Relaxed structures from a DFT study of Ta on Sc's site in ScAl7N8 (Cm)

They can include metastable forms and reference structures, such as a clean host or a free molecule. Learned potentials proposed many of the starting structures, and made any amorphous part.

A periodic cell (Al28N32Sc3Ta, charge -2, atomic moments summing to 1.1 μB), relaxed in r2SCAN:
64
Lattice="-5.0116 6.3218 5.4805 5.0116 6.3218 -5.4805 -5.0257 6.3218 -5.484" pbc="T T T"
Al 0.096 11.093 -8.275
N -0.599 9.51 -7.417
Al -2.492 9.495 -7.321
Al -2.441 12.609 -7.282
N -0.528 12.623 -7.22
N -2.845 6.426 -5.55
Al -0.07 6.325 -5.467
N 1.853 6.335 -5.479
Al -4.962 9.441 -5.451
Sc 0.017 9.497 -5.467
Sc -5.015 12.678 -5.461
N -2.758 15.636 -5.52
N -3.007 9.493 -5.448
N 2.087 9.452 -5.446
N -2.945 12.595 -5.45
Al -4.839 15.947 -5.447
Ta -4.921 18.601 -5.283
N -5.575 7.922 -4.561
Al 2.574 7.856 -4.557
N -0.573 7.832 -4.48
Al -2.447 7.906 -4.529
N -5.57 10.96 -4.516
Al -2.429 11.058 -4.501
Al -2.4 14.12 -4.5
N -5.563 14.404 -4.513
N -0.543 11.135 -4.404
N -5.994 17.264 -4.401
Al -4.94 7.809 -2.797
Al -4.951 11.019 -2.752
Al -0.047 4.74 -2.71
N 1.845 4.745 -2.663
N 1.961 7.841 -2.744
N -3.04 7.897 -2.713
Al 0.044 7.874 -2.724
N -3.046 11.042 -2.701
N -3.06 14.212 -2.706
Al -4.97 14.268 -2.744
N -2.984 4.68 -2.608
Al 0.073 11.061 -2.589
N -5.583 9.429 -2.034
N -0.607 6.327 -1.909
Al -7.454 9.424 -1.895
Al -7.428 12.649 -1.86
N -5.525 12.636 -1.878
Al -2.404 3.118 -1.782
N -0.505 3.124 -1.796
Al -2.48 6.306 -1.82
N -0.533 9.424 -1.801
Al -2.454 9.46 -1.78
Al -2.495 12.632 -1.79
N -0.602 12.646 -1.815
N -2.978 6.323 0.048
Sc -5.234 9.431 -0.01
N -3.114 9.457 -0.011
Al -4.934 6.289 0.087
Al -2.426 4.707 0.948
Al -2.452 7.974 0.935
Al -7.665 11.058 0.913
Al -2.756 11.047 0.952
N -5.648 11.159 0.998
N -5.544 7.73 1.08
N -3.021 4.728 2.756
Al -4.943 7.848 2.823
N -3.037 7.9 2.75

A periodic cell (Al56N64Sc7Ta, charge -1, atomic moments summing to 1.7 μB), relaxed in r2SCAN:
128
Lattice="-10.0372 -6.3218 -0.0035 10.0372 -6.3218 0.0035 0.0141 -6.3218 10.9645" pbc="T T T"
Al 0.028 -9.506 0.017
N 1.988 -9.474 0.017
Al -5.005 -6.324 0.032
N -3.036 -6.326 0.021
Sc -0.018 -6.316 0.004
N 2.058 -6.333 0.007
Al 5.021 -6.323 0.03
N 6.952 -6.326 0.02
N 2.044 -3.209 0.012
Sc 4.968 -3.159 0.013
Ta 0.079 -0.269 0.161
Al -2.468 -11.061 0.921
N -0.586 -11.009 0.923
Al -7.565 -7.858 0.927
Al -2.474 -7.927 0.942
Al -2.466 -4.718 0.939
Al 2.556 -11.065 0.952
N -0.587 -8.008 0.984
Al 2.539 -7.892 0.952
Al 7.414 -7.931 0.963
N -5.634 -7.801 0.994
N 4.427 -7.813 1.002
N -5.594 -4.835 1.005
Al 2.556 -4.774 0.959
N 4.434 -4.849 1.007
N -0.574 -4.622 0.977
N -0.791 -1.752 1.06
N -3.071 -11.092 2.747
Al 0.056 -11.121 2.688
Al -9.969 -7.874 2.743
Al -4.996 -7.89 2.744
Al 0.026 -7.945 2.747
Al 0.026 -4.713 2.746
N 1.964 -11.052 2.765
N -8.057 -7.942 2.799
N -3.078 -7.898 2.756
N 1.936 -7.923 2.763
Al 5.016 -7.891 2.773
N 6.908 -7.891 2.794
Al -4.978 -4.761 2.756
N -3.066 -4.755 2.76
Al 5.059 -4.772 2.755
N 1.936 -4.737 2.766
N -0.61 -9.526 3.525
N -0.613 -3.144 3.549
Al 2.525 -12.652 3.647
Al -2.493 -9.499 3.63
Al 7.54 -9.478 3.646
N -5.627 -6.324 3.555
N 4.375 -6.322 3.556
Al -2.442 -12.652 3.668
N -0.538 -12.648 3.705
Al -7.439 -9.5 3.667
N -5.52 -9.497 3.668
Al 2.574 -9.493 3.667
N 4.49 -9.493 3.679
Al -2.434 -6.33 3.659
N -0.517 -6.333 3.668
Al 2.493 -6.327 3.651
N -2.956 -12.646 5.493
Al 0.041 -12.647 5.522
N 1.997 -12.647 5.505
N -7.959 -9.489 5.485
Al -4.961 -9.484 5.511
N -3.003 -9.48 5.5
Sc -0.013 -9.482 5.484
N 2.063 -9.489 5.486
Al 5.064 -9.49 5.516
N 7.018 -9.49 5.506
Sc -5.004 -6.326 5.486
N -2.932 -6.329 5.489
Al 0.038 -6.329 5.535
N 1.993 -6.325 5.508
Sc 5.013 -6.327 5.486
Sc 0.006 -3.164 5.485
Al -2.459 -14.213 6.431
Al 2.562 -14.243 6.43
Al -2.455 -11.082 6.43
Al 2.555 -11.052 6.431
Al 7.585 -11.083 6.442
Al -7.477 -11.048 6.426
Al 2.557 -7.926 6.427
N -0.578 -14.135 6.477
N -0.575 -11.162 6.473
N -5.591 -10.969 6.465
N 4.441 -10.975 6.475
N -5.589 -7.999 6.468
N 4.445 -8.005 6.468
Al -2.435 -7.886 6.452
N -0.554 -7.808 6.526
N -0.574 -4.836 6.489
N -3.07 -14.24 8.239
Al 0.035 -14.206 8.235
N 1.944 -14.209 8.239
N -8.091 -11.072 8.223
N -3.076 -11.054 8.233
Al 0.033 -11.09 8.232
N 1.944 -11.08 8.239
N 6.964 -11.052 8.248
Al -4.977 -11.045 8.223
Al 5.058 -11.049 8.235
Al -4.977 -7.92 8.23
N 1.977 -7.891 8.231
Al 5.061 -7.924 8.229
Al -10 -11.082 8.257
N -3.068 -7.909 8.254
Al 0.068 -7.867 8.342
N -0.625 -12.65 9.032
N -5.647 -9.484 9.01
N 4.413 -9.486 9.024
Al -2.437 -15.804 9.146
N -0.518 -15.794 9.143
Al 2.509 -15.808 9.119
Al -7.433 -12.634 9.109
N -5.512 -12.643 9.129
Al -2.51 -12.645 9.128
Al 2.578 -12.644 9.144
N 4.492 -12.647 9.144
Al -2.441 -9.492 9.144
N -0.54 -9.521 9.129
Al 2.531 -9.486 9.122
N -0.609 -6.279 9.103
Al 7.549 -12.634 9.153
N -7.874 -12.566 10.904
N -2.969 -15.808 10.962
Sc 4.976 -15.816 10.958
N -3.005 -9.503 10.952
Al 0.091 -9.432 10.954

A periodic cell (Al28N32Sc3Ta, charge -1, atomic moments summing to 1.8 μB), relaxed in r2SCAN:
64
Lattice="-5.0116 6.3218 5.4805 5.0116 6.3218 -5.4805 -5.0257 6.3218 -5.484" pbc="T T T"
Ta -0.144 12.659 -10.777
Al 0.039 11.13 -8.275
N -0.619 9.511 -7.44
Al -2.494 9.492 -7.337
Al -2.439 12.642 -7.308
N -0.548 12.642 -7.209
Al 0.034 6.319 -5.466
N 2.013 6.323 -5.464
Al -4.963 9.539 -5.482
N -3.017 9.495 -5.474
Sc -0.047 9.499 -5.493
N 2.021 9.499 -5.491
N -2.954 12.64 -5.472
Al -4.959 15.748 -5.482
N -3.014 15.782 -5.474
Al -2.508 7.855 -4.554
N -0.598 7.802 -4.515
Al 2.527 7.947 -4.527
N -5.663 8.169 -4.505
N -5.605 11.003 -4.5
Al -2.46 11.082 -4.523
Al -2.458 14.199 -4.524
N -5.604 14.284 -4.5
N -5.637 17.127 -4.508
N -0.584 11.158 -4.449
Al 0.016 4.761 -2.755
Al -4.974 7.832 -2.795
Al 0.012 7.879 -2.754
N -3.057 4.719 -2.726
N 1.924 4.756 -2.721
N -3.058 7.923 -2.723
N 1.919 7.885 -2.719
Al -4.989 11.03 -2.737
N -3.076 11.053 -2.717
Al 0.05 11.079 -2.699
N -3.075 14.232 -2.718
Al -4.989 14.255 -2.738
N -0.634 6.319 -1.955
N -5.629 9.451 -1.957
Al -2.516 6.32 -1.852
Al -7.505 9.469 -1.856
N -0.592 12.644 -1.897
Al -2.446 3.163 -1.822
N -0.521 3.175 -1.829
Al -2.444 9.478 -1.822
N -0.521 9.467 -1.829
Al -7.461 12.639 -1.83
N -5.535 12.642 -1.83
Al -2.484 12.643 -1.839
N -3.03 6.321 0.018
Sc 0.005 6.321 -0.021
Sc -5.049 9.461 -0.013
N -2.98 9.468 -0.008
N -7.982 12.631 -0.039
Al -4.98 6.32 0.07
Al -2.462 4.726 0.937
Al -2.46 7.915 0.938
Al -7.512 11.094 0.926
N -5.594 7.804 1.031
Al -2.464 11.022 0.952
N -5.605 11.155 0.965
N -3.058 4.744 2.751
Al -4.961 7.885 2.781
N -3.058 7.893 2.753

A periodic cell (Al28N32Sc3Ta, charge +2), relaxed in HSE06:
64
Lattice="-5.0116 6.3218 5.4805 5.0116 6.3218 -5.4805 -5.0257 6.3218 -5.484" pbc="T T T"
Al 0.037 11.056 -8.179
N -0.628 9.5 -7.432
Al -2.513 9.489 -7.332
Al -2.453 12.644 -7.304
N -0.53 12.644 -7.305
N -3.082 6.322 -5.483
Al 0.029 6.322 -5.458
N 1.99 6.321 -5.467
Al -4.971 9.516 -5.485
N -3.035 9.48 -5.47
Sc -0.018 9.49 -5.489
N 2.058 9.472 -5.478
N -2.972 12.643 -5.486
Al -4.97 15.773 -5.484
N -3.034 15.806 -5.471
N -5.574 7.906 -4.552
N -0.598 7.808 -4.51
Al -2.462 7.93 -4.513
Al 2.496 7.915 -4.538
N -5.601 10.95 -4.495
Al -2.473 11.089 -4.539
N -0.586 11.159 -4.479
Al -2.473 14.198 -4.539
N -5.601 14.337 -4.495
N -5.574 17.381 -4.55
N -3.081 4.728 -2.726
Al 0.027 4.771 -2.738
N 1.944 4.756 -2.735
Al -4.975 7.908 -2.7
N -3.081 7.916 -2.726
Al 0.027 7.872 -2.739
N 1.944 7.888 -2.735
Al -4.985 11.036 -2.737
Al 0.048 11.041 -2.747
N -3.069 11.055 -2.721
N -3.069 14.231 -2.721
Al -4.986 14.252 -2.737
N -5.638 9.465 -1.952
N -0.618 6.322 -1.928
Al -7.523 9.476 -1.852
Al -7.444 12.643 -1.88
Al -2.438 3.157 -1.822
N -0.519 3.162 -1.825
Al -2.5 6.322 -1.835
Al -2.437 9.486 -1.821
N -0.518 9.48 -1.825
N -5.547 12.643 -1.819
Al -2.561 12.643 -1.842
N -0.587 12.644 -1.832
Al -4.975 6.321 0.036
N -3.022 6.321 0.019
Sc -0.014 6.322 0.01
Sc -5.03 9.475 -0.008
N -2.953 9.493 0.004
Ta -10.032 12.64 -0.003
Al -2.461 4.721 0.939
Al -2.461 7.921 0.94
Al -2.514 11.049 0.943
N -5.598 7.805 1.001
Al -7.474 11.035 0.967
N -5.61 11.157 0.971
Al -4.964 7.923 2.732
N -3.07 4.754 2.76
N -3.071 7.887 2.761

A periodic cell (Al28N32Sc3Ta, charge +1, net moment 1 μB), relaxed in HSE06:
64
Lattice="-5.0116 6.3218 5.4805 5.0116 6.3218 -5.4805 -5.0257 6.3218 -5.484" pbc="T T T"
Al 0.046 11.043 -8.173
N -0.627 9.49 -7.414
Al -2.512 9.484 -7.325
Al -2.445 12.646 -7.307
N -0.524 12.645 -7.313
N -3.055 6.313 -5.469
Al 0.041 6.323 -5.455
N 2.031 6.319 -5.465
Al -4.964 9.503 -5.474
N -3.023 9.486 -5.468
Sc -0.025 9.483 -5.475
N 2.048 9.482 -5.48
N -2.961 12.645 -5.486
Al -4.961 15.764 -5.476
N -3.024 15.799 -5.471
N -0.597 7.803 -4.505
Al -2.487 7.889 -4.531
Al 2.533 7.934 -4.532
N -5.582 7.979 -4.536
N -5.602 10.966 -4.503
Al -2.466 11.085 -4.538
N -0.583 11.162 -4.486
Al -2.465 14.204 -4.537
N -5.601 14.316 -4.499
N -5.58 17.293 -4.497
N -3.071 4.726 -2.722
Al 0.024 4.769 -2.738
N 1.941 4.756 -2.726
Al -4.973 7.92 -2.732
N -3.075 7.918 -2.724
Al 0.025 7.88 -2.741
N 1.94 7.888 -2.731
Al -4.995 11.042 -2.741
N -3.079 11.052 -2.724
Al 0.048 11.076 -2.742
Al -4.997 14.247 -2.735
N -3.084 14.24 -2.727
N -5.641 9.472 -1.951
N -0.619 6.326 -1.931
Al -7.524 9.48 -1.852
Al -2.543 12.648 -1.863
N -0.62 12.671 -1.912
Al -2.435 3.158 -1.821
N -0.516 3.169 -1.827
Al -2.503 6.324 -1.838
Al -2.435 9.486 -1.826
N -0.515 9.492 -1.823
Al -7.47 12.638 -1.828
N -5.545 12.643 -1.813
Al -4.979 6.328 0.031
N -3.028 6.323 0.016
Sc -0.003 6.318 0
Sc -5.031 9.481 -0.013
N -2.956 9.485 0
Ta -0.104 12.586 0.006
Al -2.461 4.727 0.938
Al -2.46 7.914 0.942
Al -7.483 11.066 0.949
N -5.592 7.818 0.99
Al -2.498 11.029 0.955
N -5.6 11.159 0.972
Al -4.961 7.917 2.734
N -3.068 4.756 2.756
N -3.064 7.889 2.759

A periodic cell (Al28N32Sc3Ta, net moment 2 μB), relaxed in HSE06:
64
Lattice="-5.0116 6.3218 5.4805 5.0116 6.3218 -5.4805 -5.0257 6.3218 -5.484" pbc="T T T"
Al 0.048 11.034 -8.198
N -0.627 9.482 -7.409
Al -2.51 9.48 -7.326
Al -2.437 12.642 -7.317
N -0.519 12.644 -7.315
N -3.07 6.321 -5.474
Al 0.049 6.322 -5.452
N 2.047 6.322 -5.466
Al -4.957 9.502 -5.461
N -3.02 9.487 -5.469
Sc -0.018 9.472 -5.479
N 2.053 9.487 -5.484
Sc -5.012 12.643 -5.487
N -2.945 12.643 -5.487
Al -4.958 15.786 -5.462
N -3.02 15.799 -5.469
N -0.598 7.801 -4.502
Al -2.501 7.865 -4.548
Al 2.555 7.946 -4.519
N -5.585 8.045 -4.474
N -5.598 10.983 -4.505
Al -2.457 11.077 -4.541
N -0.574 11.149 -4.499
Al -2.457 14.209 -4.541
N -5.597 14.305 -4.505
N -5.583 17.241 -4.472
N -3.065 4.724 -2.718
Al 0.02 4.764 -2.739
N 1.934 4.753 -2.721
Al -4.964 7.932 -2.719
N -3.067 7.919 -2.72
Al 0.02 7.879 -2.74
N 1.933 7.889 -2.72
Al -5.001 11.044 -2.737
N -3.088 11.046 -2.733
Al 0.056 11.07 -2.745
Al -5 14.242 -2.737
N -3.087 14.24 -2.733
N -0.629 12.644 -1.991
N -0.619 6.322 -1.926
N -5.641 9.483 -1.929
Al -2.522 12.643 -1.875
Al -2.433 3.154 -1.824
N -0.514 3.156 -1.823
Al -2.503 6.322 -1.844
Al -7.524 9.484 -1.846
Al -2.434 9.488 -1.824
N -0.515 9.486 -1.823
Al -7.487 12.644 -1.797
N -5.546 12.643 -1.811
Al -4.978 6.321 0.025
N -3.028 6.322 0.012
Sc -5.03 9.493 0
N -2.96 9.478 -0.003
Ta -0.253 12.638 -0.006
Al -2.456 4.731 0.94
Al -2.455 7.913 0.939
Al -7.513 11.099 0.933
N -5.586 7.816 0.981
Al -2.454 11.019 0.961
N -5.609 11.163 0.978
Al -4.955 7.894 2.734
N -3.059 4.756 2.753
N -3.058 7.888 2.752

A periodic cell (Al28N32Sc3Ta, charge -1, net moment 3 μB), relaxed in HSE06:
64
Lattice="-5.0116 6.3218 5.4805 5.0116 6.3218 -5.4805 -5.0257 6.3218 -5.484" pbc="T T T"
Al 0.019 11.07 -8.216
N -0.627 9.505 -7.409
Al -2.503 9.487 -7.324
Al -2.436 12.643 -7.289
N -0.523 12.643 -7.266
Al -0.023 6.321 -5.452
N 1.927 6.321 -5.46
Al -4.956 9.388 -5.482
N -2.997 9.49 -5.458
Sc -0.01 9.487 -5.473
N 2.059 9.457 -5.483
Sc -5.022 12.643 -5.477
N -2.951 12.643 -5.467
N -2.997 15.797 -5.458
Al -4.956 15.898 -5.482
N -2.876 6.321 -5.397
N -0.574 7.824 -4.484
N -5.603 7.918 -4.483
Al -2.461 7.899 -4.513
Al 2.55 7.889 -4.528
N -5.58 10.935 -4.538
Al -2.457 11.081 -4.519
N -0.564 11.148 -4.465
Al -2.458 14.206 -4.519
N -5.581 14.351 -4.538
N -5.603 17.369 -4.482
Al -5.033 11.021 -2.757
Al -5.033 14.266 -2.757
N -3.086 4.726 -2.709
Al 0.03 4.766 -2.726
N 1.94 4.764 -2.708
Al -4.993 7.895 -2.736
N -3.086 7.917 -2.71
Al 0.03 7.877 -2.726
N 1.939 7.879 -2.708
N -3.13 11.031 -2.734
Al 0.071 11.064 -2.682
N -3.13 14.256 -2.734
N -0.82 12.644 -2.022
N -0.622 6.322 -1.923
N -5.638 9.46 -1.929
Al -2.666 12.643 -1.85
Al -2.447 3.155 -1.826
N -0.54 3.189 -1.836
Al -2.506 6.321 -1.842
Al -7.515 9.478 -1.843
Al -2.447 9.488 -1.826
N -0.54 9.454 -1.836
Al -7.528 12.643 -1.799
N -5.556 12.643 -1.841
N -3.009 6.321 0.017
Sc -5.022 9.479 0.007
N -2.952 9.508 -0.003
Al -4.97 6.322 0.062
Al -2.433 4.703 0.919
Al -2.433 7.94 0.919
N -5.575 7.817 1.016
Al -7.472 11.066 0.968
N -5.585 11.141 0.996
Al -2.462 11.075 0.952
N -3.024 4.728 2.715
N -3.024 7.915 2.715
Al -4.941 7.902 2.799
Ta -4.963 6.321 5.186

A periodic cell (Al28N32Sc3Ta, charge -2, net moment 2 μB), relaxed in HSE06:
64
Lattice="-5.0116 6.3218 5.4805 5.0116 6.3218 -5.4805 -5.0257 6.3218 -5.484" pbc="T T T"
Al 0.069 11.081 -8.235
N -0.606 9.495 -7.393
Al -2.503 9.492 -7.319
Al -2.445 12.61 -7.286
N -0.529 12.629 -7.217
N -2.849 6.414 -5.553
Al -0.084 6.323 -5.478
N 1.848 6.336 -5.488
Al -4.973 9.441 -5.455
N -3.017 9.491 -5.451
Sc 0.012 9.491 -5.458
N 2.074 9.456 -5.458
N -2.959 12.594 -5.454
Sc -5.023 12.683 -5.469
N -2.763 15.628 -5.531
Al -4.81 15.943 -5.488
Ta -4.962 18.581 -5.286
N -5.581 7.926 -4.569
Al 2.57 7.857 -4.566
N -0.58 7.831 -4.492
Al -2.461 7.896 -4.536
N -5.57 10.973 -4.528
Al -2.434 11.056 -4.506
Al -2.4 14.116 -4.505
N -5.556 14.414 -4.529
N -0.546 11.132 -4.417
N -5.999 17.312 -4.338
Al -4.954 7.821 -2.804
N 1.953 7.838 -2.752
Al -4.961 11.021 -2.76
Al -4.979 14.27 -2.753
Al -0.057 4.74 -2.713
N 1.832 4.744 -2.655
N -3.055 7.897 -2.72
Al 0.033 7.865 -2.739
N -3.054 11.042 -2.709
N -3.067 14.214 -2.716
N -3.01 4.682 -2.638
Al 0.066 11.066 -2.596
N -5.587 9.435 -2.027
N -0.618 6.325 -1.908
Al -7.458 9.424 -1.909
Al -7.439 12.644 -1.865
N -5.532 12.637 -1.889
Al -2.416 3.123 -1.797
N -0.516 3.126 -1.803
Al -2.493 6.305 -1.834
N -0.537 9.42 -1.824
Al -2.456 9.46 -1.79
Al -2.505 12.633 -1.799
N -0.608 12.65 -1.819
N -2.979 6.327 0.039
Sc -5.22 9.43 -0.016
N -3.108 9.465 -0.015
Al -4.936 6.293 0.088
Al -2.428 4.709 0.938
Al -2.447 7.98 0.931
Al -7.657 11.06 0.888
N -5.633 11.144 0.986
Al -2.76 11.055 0.959
N -5.542 7.742 1.069
N -3.028 4.726 2.741
N -3.042 7.901 2.745
Al -4.951 7.849 2.818

A periodic cell (Al28N32Sc3Ta, charge -4), relaxed in HSE06:
64
Lattice="-5.0116 6.3218 5.4805 5.0116 6.3218 -5.4805 -5.0257 6.3218 -5.484" pbc="T T T"
Al 0.148 11.056 -8.165
N -0.607 9.497 -7.469
Al -2.483 9.548 -7.396
Al -2.41 12.643 -7.431
Al -2.483 15.739 -7.396
N -0.477 12.643 -7.264
N -2.913 9.623 -5.554
N -2.913 15.664 -5.555
Sc -0.084 9.421 -5.473
Al -4.836 9.496 -5.498
Sc -4.971 12.643 -5.451
N -2.909 12.643 -5.516
Al -4.836 15.79 -5.498
Al -0.598 6.322 -5.435
Ta 4.569 6.321 -5.389
N 1.997 9.433 -5.43
Al 2.378 7.627 -4.709
N -5.58 10.921 -4.554
N -5.58 14.366 -4.554
Al -2.742 7.926 -4.515
N -4.734 7.979 -4.506
Al -2.402 11.121 -4.53
N -0.525 11.154 -4.493
Al -2.402 14.166 -4.53
N -4.733 17.307 -4.506
N -0.813 7.915 -4.392
N 1.892 4.765 -2.773
N 1.892 7.878 -2.773
Al -4.97 11.053 -2.771
Al -4.97 14.234 -2.771
Al -0.014 4.748 -2.741
Al -4.863 7.909 -2.685
Al -0.014 7.895 -2.741
N -3.056 11.071 -2.735
Al 0.079 11.069 -2.731
N -3.056 14.216 -2.735
N -2.987 4.71 -2.519
N -2.987 7.933 -2.519
N -5.666 12.643 -2.053
N -5.618 9.468 -1.988
N -0.448 12.643 -1.968
N -0.563 6.322 -1.875
Al -7.532 12.643 -1.92
N -0.486 3.133 -1.794
Al -2.436 6.321 -1.754
N -0.486 9.51 -1.794
Al -2.399 3.079 -1.731
Al -2.399 9.564 -1.731
Al -2.51 12.643 -1.573
N -7.674 12.643 -0.083
Sc -5.096 9.544 0.007
N -3.779 12.643 -0.042
Al -4.916 6.321 0.055
N -2.971 6.322 0.091
N -3.015 9.531 0.051
Al -2.634 11.338 0.772
Al -2.445 4.655 0.932
Al -2.446 7.988 0.932
N -5.536 7.81 0.988
Al -7.753 11.039 0.965
N -5.825 11.05 1.089
N -3.051 4.692 2.721
Al -4.933 7.896 2.749
N -3.051 7.951 2.722

A periodic cell (Al28N32Sc3Ta, charge -3, net moment 1 μB), relaxed in HSE06:
64
Lattice="-5.0116 6.3218 5.4805 5.0116 6.3218 -5.4805 -5.0257 6.3218 -5.484" pbc="T T T"
Al 0.16 11.053 -8.154
N -0.608 9.499 -7.466
Al -2.484 9.542 -7.397
Al -2.427 12.643 -7.386
Al -2.484 15.745 -7.397
N -0.49 12.643 -7.277
N -2.908 9.613 -5.552
N -2.908 15.673 -5.552
Al -0.563 6.321 -5.454
Sc -0.095 9.434 -5.471
Al -4.833 9.492 -5.49
N -2.924 12.643 -5.505
Al -4.833 15.795 -5.49
Ta 4.596 6.321 -5.396
N 1.994 9.432 -5.438
Sc -4.99 12.643 -5.437
Al 2.358 7.661 -4.704
Al -2.723 7.915 -4.518
N -4.731 7.963 -4.498
N -5.588 10.911 -4.55
Al -2.408 11.116 -4.535
N -0.532 11.165 -4.481
Al -2.408 14.17 -4.535
N -5.588 14.376 -4.55
N -4.731 17.324 -4.498
N -0.781 7.902 -4.4
N 1.911 4.775 -2.784
N 1.911 7.868 -2.784
Al -4.977 11.04 -2.775
Al -4.977 14.246 -2.775
Al -0.007 4.75 -2.736
Al -4.852 7.912 -2.674
Al -0.007 7.893 -2.736
N -3.06 11.062 -2.736
Al 0.063 11.069 -2.721
N -3.06 14.224 -2.736
N -2.976 4.716 -2.529
N -2.976 7.927 -2.529
N -5.641 12.643 -2.051
N -5.619 9.466 -1.986
N -0.55 6.321 -1.87
Al -7.503 12.643 -1.919
N -0.539 12.643 -1.921
N -0.485 3.132 -1.788
Al -2.424 6.321 -1.756
N -0.485 9.511 -1.788
Al -2.4 3.101 -1.74
Al -2.401 9.542 -1.74
Al -2.58 12.643 -1.659
N -7.658 12.643 -0.088
N -3.717 12.643 -0.075
Sc -5.106 9.531 0.01
N -3.018 9.533 0.042
Al -4.917 6.322 0.051
N -2.971 6.321 0.085
Al -2.654 11.303 0.776
Al -2.453 4.657 0.934
Al -2.453 7.986 0.934
N -5.544 7.799 1
Al -7.735 11.049 0.963
N -5.792 11.062 1.08
N -3.065 4.707 2.728
N -3.065 7.936 2.728
Al -4.948 7.896 2.759

A periodic cell (Al28N32Sc3Ta, charge -2, net moment 4 μB), relaxed in HSE06:
64
Lattice="-5.0116 6.3218 5.4805 5.0116 6.3218 -5.4805 -5.0257 6.3218 -5.484" pbc="T T T"
Al 0.011 11.069 -8.212
N -0.618 9.498 -7.407
Al -2.497 9.483 -7.328
Al -2.432 12.643 -7.283
N -0.516 12.643 -7.249
Al -0.062 6.321 -5.465
N 1.895 6.321 -5.466
Al -4.951 9.334 -5.495
N -2.976 9.503 -5.46
Sc -0.006 9.499 -5.467
N 2.057 9.459 -5.497
Sc -5.019 12.643 -5.477
N -2.947 12.643 -5.461
N -2.976 15.784 -5.46
Al -4.951 15.953 -5.495
N -2.687 6.321 -5.432
N -5.564 10.92 -4.554
N -5.564 14.367 -4.554
N -0.546 7.84 -4.475
N -5.651 7.916 -4.45
Al -2.439 7.908 -4.535
Al 2.53 7.88 -4.535
Al -2.438 11.086 -4.514
N -0.548 11.152 -4.454
Al -2.438 14.2 -4.514
N -5.651 17.371 -4.45
Al -5.017 11.019 -2.771
Al -5.017 14.268 -2.771
N -3.088 4.73 -2.728
Al 0.036 4.759 -2.718
N 1.939 4.766 -2.697
Al -5.001 7.896 -2.732
N -3.088 7.913 -2.728
Al 0.036 7.884 -2.719
N 1.939 7.877 -2.697
N -3.12 11.031 -2.736
N -3.12 14.256 -2.736
Al 0.066 11.101 -2.625
N -0.796 12.643 -2.014
Al -2.502 6.322 -1.855
N -0.619 6.322 -1.924
N -5.63 9.467 -1.927
N -5.537 12.643 -1.88
Al -2.445 3.154 -1.836
N -0.546 3.192 -1.841
Al -7.508 9.482 -1.847
Al -2.445 9.488 -1.836
N -0.546 9.451 -1.841
Al -7.498 12.643 -1.831
Al -2.614 12.643 -1.839
Ta -9.82 12.643 -0.2
N -2.991 6.321 0.009
Sc -5.018 9.466 0.014
N -2.955 9.506 -0.017
Al -4.955 6.321 0.081
Al -2.418 4.691 0.91
Al -2.418 7.951 0.91
Al -7.451 11.057 0.945
Al -2.482 11.085 0.945
N -5.56 7.812 1.026
N -5.557 11.125 1.006
N -3.012 4.722 2.697
N -3.012 7.921 2.697
Al -4.946 7.864 2.856

A periodic cell (Al28N32Sc3Ta, charge +2), relaxed in DD-RSH-CAM:
64
Lattice="-5.0116 6.3218 5.4805 5.0116 6.3218 -5.4805 -5.0257 6.3218 -5.484" pbc="T T T"
Al 0.037 11.056 -8.18
N -0.629 9.501 -7.433
Al -2.512 9.49 -7.334
Al -2.451 12.644 -7.304
N -0.529 12.644 -7.304
N -3.087 6.322 -5.483
Al 0.024 6.322 -5.457
N 1.987 6.321 -5.467
Al -4.971 9.515 -5.485
N -3.034 9.481 -5.47
Sc -0.018 9.489 -5.489
N 2.06 9.47 -5.477
N -2.969 12.643 -5.486
Al -4.97 15.774 -5.484
N -3.033 15.805 -5.471
N -5.573 7.902 -4.554
N -5.573 17.385 -4.551
N -0.601 7.808 -4.51
Al -2.463 7.93 -4.511
Al 2.498 7.914 -4.539
N -5.601 10.949 -4.496
Al -2.47 11.09 -4.537
N -0.585 11.159 -4.476
Al -2.471 14.196 -4.537
N -5.601 14.339 -4.496
N -3.081 4.728 -2.725
Al 0.026 4.773 -2.74
N 1.943 4.756 -2.736
Al -4.975 7.908 -2.701
N -3.082 7.916 -2.725
Al 0.026 7.87 -2.741
N 1.943 7.887 -2.737
Al -4.987 11.033 -2.739
Al 0.049 11.042 -2.747
N -3.07 11.056 -2.72
N -3.071 14.23 -2.72
Al -4.988 14.254 -2.739
N -5.639 9.464 -1.953
N -0.619 6.322 -1.929
Al -7.522 9.475 -1.853
Al -7.446 12.643 -1.881
Al -2.436 3.156 -1.821
N -0.518 3.162 -1.826
Al -2.5 6.322 -1.835
Al -2.434 9.487 -1.82
N -0.517 9.48 -1.825
N -5.55 12.643 -1.821
Al -2.561 12.643 -1.842
N -0.587 12.644 -1.827
Al -4.975 6.321 0.041
N -3.02 6.321 0.02
Sc -0.012 6.322 0.009
Sc -5.029 9.475 -0.008
N -2.951 9.494 0.004
Ta -10.033 12.64 -0.003
Al -2.458 4.719 0.938
Al -2.458 7.923 0.939
Al -2.513 11.05 0.943
N -5.597 7.805 1.003
Al -7.475 11.034 0.968
N -5.613 11.158 0.971
Al -4.963 7.923 2.733
N -3.071 4.753 2.759
N -3.071 7.889 2.76
